Relaxed structures: AgIn3P2Te2

In AgIn3P2Te2, every Ag atom was replaced by Li, Na, K or Au. Each began in the structure of AgIn3P2Te2, and the atoms and the lattice relaxed within its symmetry.

AgIn3P2Te2 (P-4m2), relaxed in PBEsol+D3(BJ) (VASP):
{"group": "P-4m2", "cell": {"a": 4.258, "c": 12.392}, "sites": [["Ag", "1a", 0, 0, 0], ["In", "1d", 0, 0, 0.5], ["In", "2f", 0.5, 0.5, 0.2743], ["P", "2g", 0, 0.5, 0.3869], ["Te", "2g", 0, 0.5, 0.8676]]}

AgIn3P2Te2 (P-4m2), relaxed in N12 (VASP):
{"group": "P-4m2", "cell": {"a": 4.288, "c": 12.56}, "sites": [["Ag", "1a", 0, 0, 0], ["In", "1d", 0, 0, 0.5], ["In", "2f", 0.5, 0.5, 0.2767], ["P", "2g", 0, 0.5, 0.3883], ["Te", "2g", 0, 0.5, 0.8636]]}

LiIn3P2Te2 (P-4m2), relaxed in N12 (VASP):
{"group": "P-4m2", "cell": {"a": 4.26, "c": 12.498}, "sites": [["In", "1d", 0, 0, 0.5], ["In", "2f", 0.5, 0.5, 0.2741], ["Li", "1a", 0, 0, 0], ["P", "2g", 0, 0.5, 0.3871], ["Te", "2g", 0, 0.5, 0.8668]]}

NaIn3P2Te2 (P-4m2), relaxed in N12 (VASP):
{"group": "P-4m2", "cell": {"a": 4.275, "c": 13.43}, "sites": [["In", "1d", 0, 0, 0.5], ["In", "2f", 0.5, 0.5, 0.2905], ["Na", "1a", 0, 0, 0], ["P", "2g", 0, 0.5, 0.3953], ["Te", "2g", 0, 0.5, 0.8396]]}

KIn3P2Te2 (P-4m2), unstable to distortion according to a learned potential, relaxed in N12 (VASP):
{"group": "P-4m2", "cell": {"a": 4.29, "c": 14.261}, "sites": [["In", "1d", 0, 0, 0.5], ["In", "2f", 0.5, 0.5, 0.3035], ["K", "1a", 0, 0, 0], ["P", "2g", 0, 0.5, 0.4019], ["Te", "2g", 0, 0.5, 0.8185]]}

KIn3P2Te2 (P-4m2), unstable to distortion according to a learned potential, relaxed in r2SCAN (VASP):
{"group": "P-4m2", "cell": {"a": 4.328, "c": 14.367}, "sites": [["In", "1d", 0, 0, 0.5], ["In", "2f", 0.5, 0.5, 0.3027], ["K", "1a", 0, 0, 0], ["P", "2g", 0, 0.5, 0.4015], ["Te", "2g", 0, 0.5, 0.8189]]}

AuIn3P2Te2 (P-4m2), unstable to distortion according to a learned potential, relaxed in PBEsol+D3(BJ) (VASP):
{"group": "P-4m2", "cell": {"a": 4.27, "c": 12.281}, "sites": [["Au", "1a", 0, 0, 0], ["In", "1d", 0, 0, 0.5], ["In", "2f", 0.5, 0.5, 0.2732], ["P", "2g", 0, 0.5, 0.3862], ["Te", "2g", 0, 0.5, 0.8708]]}

AuIn3P2Te2 (P-4m2), unstable to distortion according to a learned potential, relaxed in N12 (VASP):
{"group": "P-4m2", "cell": {"a": 4.299, "c": 12.442}, "sites": [["Au", "1a", 0, 0, 0], ["In", "1d", 0, 0, 0.5], ["In", "2f", 0.5, 0.5, 0.275], ["P", "2g", 0, 0.5, 0.3873], ["Te", "2g", 0, 0.5, 0.8681]]}

NaIn3P2Te2 (P-4m2), held on the lattice of AgIn3P2Te2, relaxed in PBEsol (GPAW):
{"group": "P-4m2", "cell": {"a": 4.297, "c": 12.489}, "sites": [["In", "1d", 0, 0, 0.5], ["In", "2f", 0.5, 0.5, 0.2868], ["Na", "1a", 0, 0, 0], ["P", "2g", 0, 0.5, 0.3935], ["Te", "2g", 0, 0.5, 0.8473]]}

NaIn3P2Te2 (P-4m2), held on the lattice of AgIn3P2Te2, relaxed in N12 (VASP):
{"group": "P-4m2", "cell": {"a": 4.288, "c": 12.559}, "sites": [["In", "1d", 0, 0, 0.5], ["In", "2f", 0.5, 0.5, 0.288], ["Na", "1a", 0, 0, 0], ["P", "2g", 0, 0.5, 0.3942], ["Te", "2g", 0, 0.5, 0.8458]]}
